Relaxed structures from a DFT study of the recoil ejection of F from the surface of initially bare TiN(100), then modified (added F: 22.4 per nm²)

They can include metastable forms, forms that only their symmetry keeps from distorting, and reference structures, such as a clean host or a free molecule. Many lattices were held, and may come from another functional. Learned potentials proposed many of the starting structures, and made any amorphous part.

A slab (16 F, 32 N and 32 Ti atoms), relaxed in r2SCAN with the first 32 atoms held:
80
Lattice="8.4487 0 0 0 8.4487 0 0 0 24.1" pbc="T T F"
N 0 0 2
Ti 2.112 0 2
N 4.224 0 2
Ti 6.337 0 2
Ti 0 2.112 2
N 2.112 2.112 2
Ti 4.224 2.112 2
N 6.337 2.112 2
N 0 4.224 2
Ti 2.112 4.224 2
N 4.224 4.224 2
Ti 6.337 4.224 2
Ti 0 6.337 2
N 2.112 6.337 2
Ti 4.224 6.337 2
N 6.337 6.337 2
Ti 0 0 4.112
N 2.112 0 4.112
Ti 4.224 0 4.112
N 6.337 0 4.112
N 0 2.112 4.112
Ti 2.112 2.112 4.112
N 4.224 2.112 4.112
Ti 6.337 2.112 4.112
Ti 0 4.224 4.112
N 2.112 4.224 4.112
Ti 4.224 4.224 4.112
N 6.337 4.224 4.112
N 0 6.337 4.112
Ti 2.112 6.337 4.112
N 4.224 6.337 4.112
Ti 6.337 6.337 4.112
F 0 0 6.103
F 4.224 0 6.103
F 2.112 2.111 6.102
F 6.336 2.111 6.102
F 0 4.224 6.103
F 4.224 4.224 6.103
F 2.112 6.336 6.102
F 6.336 6.336 6.102
Ti 4.225 0.001 8.076
Ti 2.11 2.111 8.076
Ti 6.337 2.113 8.076
Ti 0.001 4.225 8.076
Ti 4.223 4.222 8.076
Ti 2.113 6.337 8.076
Ti 6.335 6.335 8.076
Ti 8.448 8.447 8.076
N 2.112 0 8.173
N 6.336 -0.001 8.173
N 0 2.112 8.173
N 4.224 2.112 8.173
N 2.112 4.224 8.173
N 6.336 4.224 8.173
N 0 6.336 8.173
N 4.224 6.336 8.173
N 4.224 0 10.116
N 8.448 -0.001 10.116
N 2.112 2.111 10.116
N 6.336 2.111 10.116
N -0.001 4.224 10.116
N 4.223 4.224 10.116
N 2.112 6.336 10.116
N 6.336 6.335 10.116
Ti 2.111 -0.001 10.404
Ti 4.224 2.111 10.404
Ti 8.448 2.111 10.404
Ti 2.112 4.223 10.404
Ti 6.336 4.223 10.404
Ti -0.001 6.335 10.404
Ti 4.223 6.335 10.404
Ti 6.336 8.448 10.404
F 2.11 -0.001 12.169
F 0 2.112 12.169
F 4.225 2.112 12.169
F 2.111 4.223 12.169
F 6.334 4.224 12.169
F 0 6.337 12.169
F 4.224 6.336 12.169
F 6.334 8.448 12.169
